Relaxed structures from a DFT study of one Xe atom in amorphous silicon oxycarbide with 9% C and no H (modelled as Si42C10O64)

They can include metastable forms, forms that only their symmetry keeps from distorting, and reference structures, such as a clean host or a free molecule. Many lattices were held, and may come from another functional. Learned potentials proposed many of the starting structures, and made any amorphous part.

A cell of the film with one added Xe (10 C, 64 O, 42 Si and 1 Xe atoms), relaxed in r2SCAN+rVV10:
117
Lattice="11.5211 0.0333 0.2848 0.0338 11.5168 0.5109 0.2905 0.5199 11.7174" pbc="T T T"
O 0.249 8.833 0.475
Si 11.066 0.723 0.603
Si 7.919 7.414 0.647
O 4.88 2.653 0.837
C 4.297 5.518 0.862
O 9.73 1.337 1.323
O 1.62 4.457 1.403
O 11.36 6.432 1.435
Si 0.416 3.327 1.497
O 6.969 4.507 1.504
O 2.724 1.244 1.589
Si 9.977 5.595 1.617
O 6.614 7.096 1.564
O 8.792 8.418 1.596
Si 5.883 5.705 1.865
O 10.471 4.093 1.953
Si 0.526 9.289 1.999
Si 3.995 2.14 2.09
Si 2.947 5.119 2.13
C 0.265 11.118 2.18
O 7.415 1.415 2.353
Si 1.495 0.651 2.522
O 1.983 8.84 2.526
Si 8.926 1.04 2.673
O 9.272 6.248 2.918
O 4.888 1.133 2.994
C 0.763 2.312 3.076
C 3.578 3.658 3.143
O 2.588 6.434 3.056
Si 9.207 7.881 3.098
O 5.54 5.607 3.445
Si 6.332 1.614 3.521
C 10.758 8.684 3.623
O 9.07 10.979 3.589
Si 2.467 7.912 3.768
Si 10.581 10.489 3.846
O 6.309 3.169 3.874
O 9.558 1.741 3.993
Si 2.101 3.189 4.093
Si 5.093 4.184 4.105
O 8.094 8.057 4.249
O 2.184 11.199 4.184
O 3.897 8.54 4.256
Si 10.906 2.361 4.62
O 1.417 4.551 4.686
O 6.808 0.825 4.811
O 10.452 3.857 5.081
O 2.566 2.186 5.296
Si 11.193 8.001 5.347
C 1.423 8.424 5.336
Si 1.356 10.339 5.315
O 11.303 10.828 5.274
O 11.019 6.384 5.409
O 5.894 7.712 5.643
O 5.021 4.296 5.71
Si 11.514 4.89 5.708
O 3.595 6.467 5.684
Si 4.328 7.945 5.704
Si 7.376 8.291 5.656
O 7.341 9.876 5.911
O 11.57 1.712 5.994
Si 1.559 1.354 6.26
O 4.965 10.9 6.416
Si 6.564 11.195 6.382
Si 4.159 5.268 6.634
O 10.341 8.583 6.639
O 8.065 7.567 6.924
C 1.929 11.059 6.884
O 0.263 4.552 6.997
O 2.951 4.404 7.219
Si 1.868 8.052 7.197
C 3.678 8.616 7.368
Si 3.708 10.55 7.385
Xe 7.937 3.861 7.569
O 1.841 1.764 7.812
O 5.002 6.047 7.773
O 1.638 6.56 7.813
Si 9.225 8.277 7.803
O 7.208 11.7 7.766
Si 1.569 4.929 7.88
O 0.875 8.949 8.187
Si 0.913 10.553 8.39
Si 4.641 7.45 8.523
O 8.696 9.638 8.523
O 3.97 11.561 8.686
Si 2.654 0.793 8.874
O 11.048 11.415 8.885
O 9.679 7.236 8.953
O 6.002 8.177 9.024
Si 7.834 10.93 9.038
O 1.561 4.192 9.305
O 10.465 2.407 9.529
Si 10.292 0.78 9.559
O 1.76 11.001 9.724
O 3.867 6.941 9.857
O 6.522 10.551 9.941
O 8.767 11.912 9.912
O 10.713 5.042 10.027
O 2.845 1.784 10.114
Si 10.262 6.581 10.311
Si 6.23 9.035 10.392
Si 2.199 3.261 10.476
Si 10.528 3.564 10.696
O 11.607 7.459 10.654
O 3.578 4.106 10.814
O 6.47 4.735 10.873
O 7.648 8.626 11.038
O 8.986 3.692 11.35
Si 3.98 7.385 11.421
O 4.956 8.724 11.37
C 0.586 2.945 11.541
O 10.926 11.896 11.528
Si 4.969 4.478 11.589
Si 7.931 4.887 11.72
Si 0.834 7.825 11.736
C 9.131 6.41 11.812
O 2.433 7.675 11.79

A cell of the film with one added Xe (10 C, 64 O, 42 Si and 1 Xe atoms), relaxed in r2SCAN+rVV10:
117
Lattice="11.5211 0.0333 0.2848 0.0338 11.5168 0.5109 0.2905 0.5199 11.7174" pbc="T T T"
O 0.244 8.838 0.474
Si 11.067 0.723 0.601
Si 7.92 7.423 0.648
O 4.885 2.668 0.837
C 4.289 5.534 0.874
O 9.726 1.332 1.316
O 1.616 4.459 1.406
O 11.367 6.432 1.429
Si 0.414 3.328 1.496
O 6.977 4.521 1.53
O 2.724 1.25 1.586
Si 9.984 5.597 1.613
O 6.613 7.107 1.563
O 8.796 8.422 1.597
O 10.469 4.093 1.949
Si 5.882 5.718 1.872
Si 0.525 9.29 1.998
Si 3.995 2.148 2.085
Si 2.94 5.125 2.136
C 0.265 11.12 2.179
O 7.417 1.421 2.352
Si 1.496 0.653 2.519
O 1.982 8.842 2.526
Si 8.925 1.038 2.67
O 9.283 6.246 2.915
O 4.887 1.137 2.985
C 0.763 2.313 3.076
C 3.576 3.663 3.141
O 2.575 6.436 3.064
Si 9.211 7.877 3.096
O 5.536 5.617 3.449
Si 6.33 1.615 3.518
C 10.758 8.685 3.622
O 9.069 10.976 3.586
Si 2.465 7.916 3.771
Si 10.581 10.49 3.846
O 6.305 3.168 3.879
O 9.564 1.735 3.99
Si 2.102 3.187 4.092
Si 5.093 4.19 4.101
O 8.091 8.024 4.24
O 2.184 11.2 4.182
O 3.898 8.542 4.258
Si 10.907 2.359 4.623
O 1.409 4.541 4.691
O 6.804 0.814 4.802
O 10.44 3.848 5.098
O 2.576 2.182 5.292
Si 11.196 7.996 5.34
C 1.422 8.427 5.336
Si 1.356 10.341 5.315
O 11.302 10.828 5.275
O 11.023 6.379 5.396
O 5.887 7.687 5.642
Si 7.371 8.26 5.644
O 5.021 4.315 5.702
Si 11.507 4.885 5.71
O 3.578 6.471 5.684
Si 4.324 7.941 5.705
O 7.333 9.847 5.867
O 11.58 1.712 5.993
Si 1.57 1.354 6.259
O 4.979 10.895 6.435
Si 6.579 11.168 6.361
Si 4.149 5.27 6.63
O 10.338 8.567 6.631
O 8.062 7.544 6.917
C 1.935 11.059 6.884
O 0.252 4.561 7.003
O 2.936 4.405 7.203
Si 1.865 8.054 7.198
C 3.676 8.616 7.37
Si 3.712 10.544 7.391
O 7.285 11.635 7.723
O 1.853 1.765 7.81
O 4.989 6.05 7.77
O 1.635 6.564 7.819
Si 9.231 8.243 7.793
Si 1.563 4.933 7.88
O 0.87 8.954 8.183
Si 0.912 10.559 8.387
Xe 6.112 2.784 8.463
Si 4.636 7.448 8.526
O 8.72 9.593 8.539
O 3.964 11.541 8.701
Si 2.654 0.792 8.88
O 9.686 7.194 8.935
O 11.05 11.429 8.874
O 6.003 8.162 9.025
Si 7.859 10.89 9.028
O 1.564 4.193 9.302
O 10.421 2.41 9.53
Si 10.288 0.779 9.556
O 1.75 11.006 9.727
O 3.866 6.94 9.862
O 6.524 10.541 9.909
O 8.772 11.876 9.917
O 10.715 5.035 10.042
O 2.84 1.786 10.119
Si 10.263 6.576 10.312
Si 6.229 9.032 10.385
Si 2.195 3.264 10.478
O 11.602 7.465 10.649
Si 10.511 3.56 10.705
O 3.564 4.118 10.836
O 6.465 4.804 10.908
O 7.647 8.636 11.04
O 8.968 3.703 11.359
Si 3.977 7.395 11.423
O 4.954 8.733 11.364
C 0.58 2.944 11.539
O 10.934 11.9 11.521
Si 4.96 4.5 11.601
Si 7.931 4.909 11.743
Si 0.831 7.832 11.73
C 9.134 6.419 11.814
O 2.43 7.689 11.786

A cell of the film with one added Xe (10 C, 64 O, 42 Si and 1 Xe atoms), relaxed in r2SCAN+rVV10:
117
Lattice="11.5211 0.0333 0.2848 0.0338 11.5168 0.5109 0.2905 0.5199 11.7174" pbc="T T T"
O 0.244 8.843 0.498
Si 11.048 0.739 0.633
Si 7.914 7.41 0.658
O 4.875 2.659 0.894
C 4.283 5.52 0.886
O 9.709 1.349 1.352
O 1.609 4.468 1.432
Si 0.403 3.341 1.528
O 6.955 4.509 1.534
O 11.345 6.441 1.459
O 2.729 1.262 1.644
Si 9.964 5.603 1.644
O 6.614 7.09 1.577
O 8.792 8.416 1.6
Xe 5.728 10.308 1.805
Si 5.87 5.711 1.888
O 10.458 4.103 1.989
Si 0.514 9.306 2.021
Si 3.983 2.178 2.155
Si 2.932 5.138 2.159
C 0.254 11.136 2.207
O 7.406 1.473 2.413
Si 1.485 0.668 2.557
O 1.972 8.862 2.551
Si 8.911 1.06 2.708
O 9.258 6.26 2.944
O 4.864 1.224 3.122
C 0.753 2.33 3.111
O 2.566 6.456 3.077
Si 9.193 7.894 3.113
C 3.563 3.699 3.188
O 5.523 5.644 3.469
Si 6.335 1.679 3.594
C 10.743 8.699 3.643
O 9.052 10.995 3.611
Si 2.447 7.93 3.793
O 6.329 3.237 3.924
Si 10.564 10.504 3.869
O 9.556 1.746 4.028
Si 2.086 3.214 4.13
Si 5.088 4.225 4.145
O 2.17 11.209 4.215
O 8.076 8.085 4.258
O 3.875 8.554 4.286
Si 10.895 2.375 4.659
O 1.39 4.571 4.72
O 6.813 0.868 4.869
O 10.425 3.863 5.135
O 2.551 2.207 5.331
Si 1.337 10.351 5.343
O 11.286 10.841 5.299
O 10.993 6.398 5.442
Si 11.173 8.014 5.37
C 1.403 8.436 5.36
Si 11.488 4.904 5.747
O 3.585 6.474 5.707
O 5.881 7.731 5.66
Si 4.314 7.954 5.728
Si 7.361 8.314 5.67
O 5.024 4.313 5.751
O 7.322 9.899 5.929
O 11.559 1.721 6.028
Si 1.549 1.366 6.292
O 4.95 10.921 6.437
Si 6.55 11.217 6.413
Si 4.146 5.278 6.663
O 10.325 8.602 6.661
O 8.052 7.583 6.934
C 1.914 11.07 6.912
O 0.246 4.568 7.036
O 2.934 4.415 7.242
Si 1.852 8.063 7.221
C 3.662 8.626 7.39
Si 3.695 10.56 7.408
O 1.831 1.771 7.844
O 4.996 6.055 7.794
O 1.627 6.572 7.84
Si 9.21 8.286 7.822
O 7.189 11.706 7.804
Si 1.557 4.942 7.912
O 0.857 8.959 8.209
Si 0.897 10.562 8.417
Si 4.622 7.453 8.543
O 8.683 9.644 8.546
O 3.955 11.564 8.716
Si 2.64 0.794 8.905
O 11.032 11.424 8.914
O 9.664 7.239 8.97
O 5.987 8.178 9.028
Si 7.82 10.931 9.069
O 1.558 4.204 9.338
O 10.436 2.418 9.546
Si 10.273 0.789 9.586
O 1.744 11.003 9.752
O 3.842 6.923 9.866
O 8.75 11.91 9.949
O 10.698 5.046 10.041
O 6.51 10.541 9.967
O 2.824 1.782 10.149
Si 10.248 6.585 10.33
Si 6.219 9.022 10.402
Si 2.186 3.263 10.508
Si 10.512 3.571 10.716
O 11.587 7.469 10.677
O 3.571 4.093 10.855
O 6.457 4.724 10.904
O 7.638 8.599 11.039
O 8.973 3.695 11.374
Si 3.959 7.367 11.429
O 4.935 8.698 11.358
C 0.569 2.957 11.569
Si 4.96 4.472 11.629
O 10.911 11.913 11.556
Si 7.917 4.886 11.751
C 9.122 6.406 11.834
O 2.416 7.67 11.807
Si 0.818 7.833 11.758

A cell of the film with one added Xe (10 C, 64 O, 42 Si and 1 Xe atoms), relaxed in r2SCAN+rVV10:
117
Lattice="11.5211 0.0333 0.2848 0.0338 11.5168 0.5109 0.2905 0.5199 11.7174" pbc="T T T"
O 0.229 8.817 0.442
Si 11.051 0.702 0.568
Si 7.903 7.403 0.617
O 4.87 2.647 0.803
C 4.273 5.513 0.842
O 9.71 1.311 1.283
O 1.6 4.439 1.373
O 11.35 6.412 1.397
Si 0.398 3.307 1.464
O 6.96 4.5 1.497
O 6.596 7.086 1.531
O 2.708 1.229 1.553
Si 9.967 5.577 1.582
O 8.779 8.402 1.565
Si 5.865 5.697 1.84
O 10.453 4.073 1.917
Si 0.511 9.27 1.966
Si 3.98 2.127 2.051
Si 2.924 5.104 2.103
C 0.249 11.099 2.146
O 7.402 1.402 2.32
Si 1.48 0.632 2.487
O 1.968 8.821 2.493
Si 8.91 1.018 2.637
O 9.266 6.226 2.884
O 4.872 1.117 2.952
C 0.748 2.292 3.043
O 2.558 6.414 3.032
C 3.561 3.641 3.108
Si 9.196 7.857 3.064
O 5.52 5.595 3.417
Si 6.315 1.594 3.486
C 10.743 8.665 3.59
O 9.053 10.956 3.554
Si 2.45 7.895 3.738
O 6.289 3.147 3.85
Si 10.565 10.469 3.814
O 9.549 1.715 3.957
Si 2.087 3.165 4.06
Si 5.076 4.168 4.069
O 2.168 11.179 4.15
O 8.077 8.008 4.209
O 3.883 8.518 4.224
Si 10.892 2.339 4.591
O 1.396 4.518 4.661
O 6.791 0.792 4.768
O 10.425 3.828 5.065
O 11.286 10.807 5.243
O 2.562 2.158 5.257
Si 11.181 7.975 5.308
C 1.408 8.407 5.303
Si 1.34 10.32 5.282
O 11.01 6.358 5.36
O 5.872 7.658 5.607
Si 7.353 8.239 5.613
O 5.003 4.291 5.67
Si 11.492 4.864 5.678
O 3.56 6.448 5.653
Si 4.309 7.916 5.671
O 7.308 9.825 5.839
O 11.566 1.692 5.96
Si 1.555 1.332 6.227
Si 6.558 11.149 6.329
O 4.957 10.882 6.398
Si 4.131 5.247 6.598
O 10.324 8.544 6.599
O 8.047 7.525 6.885
C 1.918 11.037 6.851
O 0.234 4.543 6.972
O 2.918 4.382 7.172
Si 1.851 8.033 7.166
C 3.663 8.593 7.336
Si 3.695 10.523 7.358
O 4.971 6.026 7.738
O 7.263 11.62 7.691
O 1.839 1.744 7.777
Si 1.546 4.912 7.848
O 1.62 6.543 7.787
Si 9.215 8.224 7.761
O 0.856 8.933 8.152
Xe 6.026 2.746 8.441
Si 0.896 10.537 8.356
Si 4.621 7.425 8.494
O 8.704 9.576 8.503
O 3.946 11.517 8.67
Si 2.638 0.77 8.848
O 11.033 11.407 8.842
O 9.668 7.176 8.905
O 5.99 8.136 8.995
Si 7.842 10.871 8.993
O 1.547 4.173 9.271
Si 10.271 0.758 9.524
O 10.409 2.39 9.498
O 1.733 10.986 9.695
O 3.85 6.918 9.83
O 6.507 10.518 9.874
O 8.754 11.859 9.883
O 10.697 5.015 10.01
O 2.824 1.765 10.088
Si 10.247 6.556 10.28
Si 2.179 3.244 10.446
Si 6.214 9.01 10.352
O 11.585 7.444 10.617
Si 10.495 3.539 10.673
O 3.548 4.098 10.804
O 6.45 4.782 10.873
O 7.632 8.617 11.009
O 8.952 3.682 11.326
O 4.939 8.711 11.332
Si 3.962 7.373 11.391
C 0.564 2.923 11.508
O 10.917 11.879 11.489
Si 4.945 4.479 11.567
Si 7.915 4.888 11.71
Si 0.816 7.811 11.698
C 9.117 6.399 11.783
O 2.415 7.667 11.753

A cell of the film with one added Xe (10 C, 64 O, 42 Si and 1 Xe atoms), relaxed in r2SCAN+rVV10:
117
Lattice="12.1767 0.158 0.2167 0.1586 11.6059 -0.4266 0.2166 -0.4225 12.1184" pbc="T T T"
Si 0.811 10.442 -0.283
Si 2.373 4.036 0.126
O 7.179 9.502 0.173
Si 4.472 6.003 0.274
C 4.897 7.827 0.525
C 3.715 2.781 0.555
Si 3.105 8.579 0.645
Si 11.931 4.818 0.839
Si 5.447 3.277 0.926
O 3.472 0.128 1.02
O 10.747 5.885 1.019
O 6.442 1.966 1.054
C 11.388 3.037 1.132
C 1.687 7.431 1.112
Si 9.441 2.857 1.225
O 0.53 10.079 1.271
C 8.332 4.489 1.389
Si 7.711 9.877 1.627
C 1.287 4.517 1.685
O 7.567 11.441 1.684
Si 3.148 1.524 1.784
O 3.801 5.733 1.822
O 3.154 9.622 1.888
Si 9.542 5.651 2.022
Si 0.569 8.629 1.987
O 9.26 9.658 2.017
O 1.582 1.726 2.19
O 11.289 8.121 2.233
Si 7.286 1.386 2.349
Si 2.224 6.037 2.278
Si 5.739 7.737 2.3
Si 0.519 2.949 2.391
O 5.702 3.87 2.448
O 8.934 7.073 2.418
O 8.775 2.037 2.489
O 6.394 6.296 2.58
O 6.899 8.845 2.562
Si 7 4.789 2.721
Si 9.815 8.374 2.79
O 5.243 10.84 2.992
O 3.938 1.559 3.199
Si 4.067 9.737 3.2
O 10.197 4.908 3.324
O 4.639 8.225 3.418
O 0.949 8.84 3.551
O 6.491 1.494 3.774
O 2.022 6.514 3.855
Si 5.081 0.754 4.02
O 12.21 3.079 4.165
O 7.708 4.549 4.173
O 9.791 8.443 4.399
O 3.16 10.312 4.376
Si 9.269 4.616 4.639
Si 1.136 7.673 4.66
O 9.822 3.234 5.282
O 11.898 7.129 5.262
O 9.518 5.936 5.54
Si 10.306 7.365 5.493
Si 3.469 11.404 5.535
O 4.69 0.583 5.598
Si 11.413 2.975 5.584
O 2.138 0.903 5.952
O 1.707 8.425 5.997
O 11.748 1.582 6.358
O 11.793 4.142 6.653
O 9.964 8.026 6.907
O 3.34 10.462 6.862
O 0.803 10.894 6.941
Si 0.87 0.872 6.965
Si 1.903 9.668 7.053
Xe 7.108 10.576 7.628
Si 11.144 4.535 8.099
O 1.328 1.825 8.201
O 9.591 4.018 8.242
O 11.291 6.141 8.208
Si 10.333 7.429 8.35
O 1.857 9.049 8.539
O 2.359 4.342 8.801
O 7.049 3.335 9.122
O 11.033 8.698 9.06
Si 1.328 3.114 9.223
O 4.963 4.919 9.165
O 9.025 6.897 9.152
O 3.364 6.966 9.216
Si 8.664 3.261 9.343
O 11.99 3.848 9.287
O 9.148 1.711 9.45
Si 3.436 5.342 9.54
Si 2.319 8.123 9.765
O 4.654 2.46 9.955
Si 5.708 3.718 9.975
O 9.889 10.94 10.088
O 6.876 7.84 10.227
O 1.15 7.165 10.395
Si 10.572 9.495 10.385
O 3.618 0.14 10.58
Si 8.418 7.405 10.558
Si 9.895 0.936 10.66
O 11.477 1.307 10.659
O 8.864 3.974 10.784
Si 3.559 1.725 10.921
C 1.814 2.46 10.912
O 5.307 9.813 11.005
O 9.496 8.511 11.088
C 2.668 9.203 11.276
O 11.89 9.703 11.26
Si 3.903 10.565 11.26
O 0.516 4.935 11.365
C 3.184 5.199 11.367
Si 6.117 8.51 11.5
Si 0.372 1.464 11.633
Si 1.58 6.157 11.6
O 8.245 6.275 11.712
C 6.063 4.259 11.789
Si 7.911 4.687 11.907
O 0.964 0.018 12.102
O 9.286 1.485 12.062

A cell of the film with one added Xe (10 C, 64 O, 42 Si and 1 Xe atoms), relaxed in r2SCAN+rVV10:
117
Lattice="12.1767 0.158 0.2167 0.1586 11.6059 -0.4266 0.2166 -0.4225 12.1184" pbc="T T T"
Si 0.807 10.445 -0.282
Si 2.372 4.038 0.13
O 7.174 9.509 0.174
Si 4.47 6.005 0.279
C 4.895 7.829 0.524
C 3.714 2.782 0.557
Si 3.102 8.581 0.646
Si 11.93 4.819 0.839
Si 5.447 3.275 0.924
O 3.472 0.128 1.02
O 10.747 5.887 1.021
O 6.441 1.962 1.051
C 11.387 3.038 1.132
C 1.684 7.435 1.114
Si 9.441 2.858 1.224
O 0.523 10.081 1.271
C 8.333 4.489 1.389
Si 7.711 9.876 1.628
C 1.286 4.519 1.686
O 7.572 11.441 1.69
Si 3.147 1.523 1.786
O 3.8 5.737 1.828
O 3.15 9.622 1.891
Si 9.543 5.65 2.024
Si 0.565 8.633 1.991
O 9.259 9.654 2.016
O 1.582 1.727 2.192
O 11.288 8.118 2.241
Si 7.286 1.386 2.348
Si 2.22 6.04 2.28
Si 5.739 7.735 2.3
Si 0.52 2.951 2.392
O 5.706 3.866 2.445
O 8.933 7.07 2.424
O 8.774 2.038 2.488
O 6.392 6.293 2.58
O 6.9 8.842 2.561
Si 7.001 4.788 2.721
Si 9.813 8.372 2.793
O 5.244 10.836 2.989
O 3.936 1.551 3.203
Si 4.066 9.735 3.199
O 10.199 4.905 3.325
O 4.639 8.223 3.417
O 0.943 8.851 3.555
O 6.489 1.496 3.772
O 2.009 6.525 3.851
Si 5.083 0.748 4.02
O 12.213 3.083 4.165
O 7.711 4.546 4.173
O 9.784 8.444 4.403
O 3.163 10.309 4.379
Si 9.272 4.614 4.64
Si 1.129 7.683 4.663
O 9.826 3.233 5.283
O 11.893 7.14 5.271
O 9.518 5.934 5.541
Si 10.298 7.367 5.499
Si 3.48 11.398 5.539
O 4.705 0.566 5.601
Si 11.419 2.978 5.584
Xe 4.175 4.324 5.653
O 2.155 0.904 5.958
O 1.707 8.43 5.999
O 11.761 1.585 6.357
O 11.795 4.145 6.654
O 9.947 8.023 6.914
O 3.348 10.457 6.866
O 0.813 10.901 6.943
Si 0.882 0.878 6.966
Si 1.907 9.67 7.056
Si 11.144 4.537 8.099
O 1.337 1.834 8.201
O 9.591 4.021 8.242
O 11.293 6.142 8.206
Si 10.332 7.427 8.355
O 1.855 9.052 8.541
O 2.353 4.351 8.812
O 7.047 3.348 9.123
O 11.033 8.696 9.062
Si 1.327 3.119 9.227
O 4.961 4.927 9.176
O 9.031 6.89 9.164
O 3.362 6.971 9.221
Si 8.662 3.268 9.344
O 11.987 3.848 9.288
O 9.14 1.716 9.451
Si 3.434 5.348 9.547
Si 2.315 8.127 9.768
O 4.654 2.464 9.96
Si 5.707 3.723 9.98
O 9.882 10.942 10.077
O 6.879 7.848 10.224
O 1.146 7.167 10.398
Si 10.569 9.5 10.383
O 3.61 0.143 10.583
Si 8.418 7.408 10.564
Si 9.891 0.938 10.657
O 11.475 1.306 10.659
O 8.863 3.981 10.785
Si 3.557 1.728 10.924
C 1.812 2.463 10.915
O 5.302 9.815 11
O 9.494 8.516 11.091
C 2.664 9.206 11.278
O 11.886 9.713 11.258
Si 3.899 10.567 11.259
O 0.514 4.937 11.365
C 3.182 5.202 11.373
Si 6.115 8.513 11.498
Si 0.369 1.466 11.633
Si 1.576 6.16 11.603
O 8.238 6.28 11.719
C 6.062 4.261 11.793
Si 7.91 4.691 11.91
O 0.964 0.021 12.105
O 9.286 1.485 12.061

A cell of the film with one added Xe (10 C, 64 O, 42 Si and 1 Xe atoms), relaxed in r2SCAN+rVV10:
117
Lattice="12.1767 0.158 0.2167 0.1586 11.6059 -0.4266 0.2166 -0.4225 12.1184" pbc="T T T"
Si 0.807 10.457 -0.279
Si 2.374 4.049 0.128
O 7.164 9.549 0.17
Si 4.473 6.018 0.273
C 4.898 7.843 0.517
C 3.716 2.794 0.557
Si 3.105 8.595 0.644
Si 11.932 4.831 0.841
Si 5.449 3.289 0.929
O 3.48 0.141 1.015
O 10.749 5.898 1.024
O 6.443 1.975 1.06
C 11.389 3.05 1.133
C 1.689 7.446 1.114
Si 9.442 2.871 1.228
O 0.528 10.093 1.275
C 8.334 4.502 1.391
Si 7.712 9.893 1.625
C 1.289 4.53 1.687
O 7.583 11.457 1.712
Si 3.15 1.534 1.784
O 3.804 5.749 1.821
O 3.151 9.642 1.885
Si 9.545 5.661 2.027
Si 0.57 8.643 1.991
O 9.262 9.66 2.006
O 1.584 1.736 2.19
O 11.292 8.131 2.241
Si 2.226 6.05 2.28
Si 5.74 7.749 2.29
Si 7.289 1.403 2.359
Si 0.521 2.96 2.392
O 8.935 7.081 2.427
O 8.776 2.056 2.496
O 5.703 3.881 2.452
O 6.394 6.307 2.571
O 6.901 8.854 2.553
Si 7.001 4.803 2.723
Si 9.815 8.384 2.792
O 5.246 10.851 2.99
O 3.936 1.566 3.202
Si 4.068 9.749 3.194
O 10.199 4.917 3.328
O 4.634 8.234 3.4
O 0.955 8.854 3.554
O 6.488 1.514 3.78
O 2.025 6.526 3.857
Si 5.082 0.763 4.022
O 12.211 3.089 4.165
O 7.71 4.563 4.175
O 9.789 8.458 4.402
O 3.168 10.314 4.38
Si 9.271 4.629 4.644
Si 1.139 7.686 4.662
O 9.824 3.247 5.287
O 11.899 7.147 5.263
O 9.524 5.949 5.544
Si 10.307 7.381 5.497
Si 3.476 11.409 5.537
O 4.699 0.583 5.601
Si 11.416 2.987 5.585
O 2.145 0.909 5.95
O 1.712 8.436 5.999
O 11.755 1.594 6.359
Xe 6.168 7.399 6.572
O 11.796 4.154 6.653
O 9.967 8.04 6.913
O 3.345 10.47 6.866
O 0.808 10.906 6.941
Si 0.877 0.883 6.964
Si 1.907 9.679 7.055
Si 11.149 4.547 8.099
O 1.337 1.838 8.199
O 9.596 4.032 8.246
O 11.298 6.153 8.209
Si 10.34 7.44 8.355
O 1.856 9.062 8.541
O 2.362 4.355 8.801
O 7.052 3.36 9.125
O 11.038 8.707 9.07
Si 1.332 3.126 9.222
O 4.963 4.935 9.168
O 9.033 6.904 9.157
O 3.362 6.98 9.219
Si 8.666 3.278 9.347
O 11.994 3.858 9.286
O 9.141 1.725 9.455
Si 3.436 5.356 9.542
Si 2.316 8.137 9.768
O 4.659 2.475 9.961
Si 5.71 3.735 9.979
O 9.882 10.952 10.082
O 6.884 7.861 10.225
O 1.148 7.178 10.398
Si 10.568 9.51 10.389
O 3.608 0.156 10.579
Si 8.421 7.416 10.56
Si 9.892 0.948 10.661
O 11.475 1.317 10.661
O 8.867 3.991 10.789
Si 3.56 1.74 10.924
C 1.814 2.474 10.913
O 5.297 9.823 10.982
O 9.492 8.526 11.094
C 2.663 9.218 11.277
O 11.883 9.723 11.268
Si 3.898 10.579 11.254
O 0.516 4.949 11.367
C 3.184 5.212 11.368
Si 6.115 8.531 11.492
Si 0.371 1.478 11.633
Si 1.58 6.17 11.603
O 8.242 6.291 11.716
C 6.064 4.272 11.793
Si 7.913 4.702 11.911
O 0.965 0.032 12.104
O 9.287 1.495 12.067

A cell of the film with one added Xe (10 C, 64 O, 42 Si and 1 Xe atoms), relaxed in r2SCAN+rVV10:
117
Lattice="12.1767 0.158 0.2167 0.1586 11.6059 -0.4266 0.2166 -0.4225 12.1184" pbc="T T T"
Si 0.828 10.429 -0.275
Si 2.396 4.023 0.137
O 7.185 9.526 0.174
Si 4.495 5.991 0.285
C 4.921 7.816 0.527
C 3.739 2.766 0.564
Si 3.126 8.567 0.651
Si 11.954 4.804 0.849
Si 5.472 3.258 0.934
O 3.497 0.112 1.02
O 10.77 5.871 1.029
O 6.465 1.944 1.066
C 11.411 3.023 1.141
C 1.708 7.421 1.12
Si 9.465 2.844 1.236
O 0.546 10.066 1.278
C 8.356 4.475 1.398
Si 7.737 9.866 1.63
C 1.31 4.504 1.694
O 7.611 11.429 1.723
Si 3.171 1.505 1.789
O 3.824 5.724 1.835
O 3.176 9.609 1.895
Si 9.568 5.632 2.034
Si 0.589 8.618 1.998
O 9.287 9.629 2.004
O 1.606 1.711 2.195
O 11.314 8.099 2.249
Si 2.243 6.026 2.286
Si 5.764 7.721 2.302
Si 7.312 1.375 2.366
Si 0.544 2.935 2.4
O 8.958 7.05 2.438
O 8.798 2.031 2.503
O 5.728 3.852 2.455
O 6.415 6.279 2.584
O 6.929 8.825 2.557
Si 7.024 4.774 2.73
Si 9.837 8.356 2.797
O 5.271 10.821 2.995
O 3.958 1.532 3.206
Si 4.092 9.72 3.203
O 10.223 4.886 3.333
O 4.667 8.209 3.421
O 0.966 8.838 3.561
O 6.509 1.486 3.787
O 2.031 6.513 3.856
Si 5.105 0.734 4.028
O 12.238 3.065 4.174
O 7.734 4.533 4.182
O 9.806 8.437 4.407
O 3.186 10.291 4.382
Si 9.295 4.601 4.649
Si 1.149 7.669 4.668
O 9.85 3.222 5.296
O 11.913 7.126 5.274
O 9.538 5.925 5.545
Si 10.319 7.358 5.503
Si 3.497 11.38 5.543
O 4.722 0.55 5.607
Si 11.443 2.964 5.593
Xe 4.031 4.268 5.653
O 2.17 0.884 5.962
O 1.725 8.413 6.006
O 11.78 1.571 6.369
O 11.826 4.131 6.662
O 9.972 8.011 6.92
O 3.366 10.438 6.87
Si 0.901 0.86 6.975
O 0.83 10.885 6.953
Si 1.925 9.654 7.063
Si 11.171 4.523 8.106
O 1.361 1.816 8.209
O 11.318 6.129 8.212
O 9.618 4.006 8.251
Si 10.355 7.412 8.36
O 1.874 9.036 8.548
O 2.378 4.334 8.821
O 7.073 3.337 9.133
O 11.053 8.682 9.071
Si 1.351 3.102 9.234
O 4.986 4.914 9.183
O 9.055 6.872 9.169
O 3.382 6.955 9.226
O 12.013 3.834 9.296
Si 8.688 3.255 9.353
O 9.161 1.702 9.464
Si 3.458 5.333 9.554
Si 2.335 8.11 9.774
O 4.677 2.453 9.968
Si 5.732 3.711 9.989
O 9.903 10.927 10.088
O 6.905 7.834 10.232
O 1.168 7.15 10.404
Si 10.588 9.484 10.393
O 3.631 0.131 10.584
Si 8.442 7.39 10.569
Si 9.913 0.923 10.668
O 11.496 1.292 10.668
O 8.889 3.969 10.794
Si 3.58 1.714 10.93
C 1.835 2.448 10.923
O 5.316 9.795 10.988
O 9.513 8.501 11.1
C 2.684 9.191 11.283
O 11.905 9.696 11.268
Si 3.919 10.552 11.258
O 0.538 4.922 11.375
C 3.206 5.187 11.38
Si 6.137 8.505 11.5
Si 0.392 1.451 11.642
Si 1.6 6.145 11.611
O 8.261 6.267 11.729
C 6.087 4.244 11.802
Si 7.935 4.676 11.919
O 0.986 0.005 12.11
O 9.308 1.469 12.074
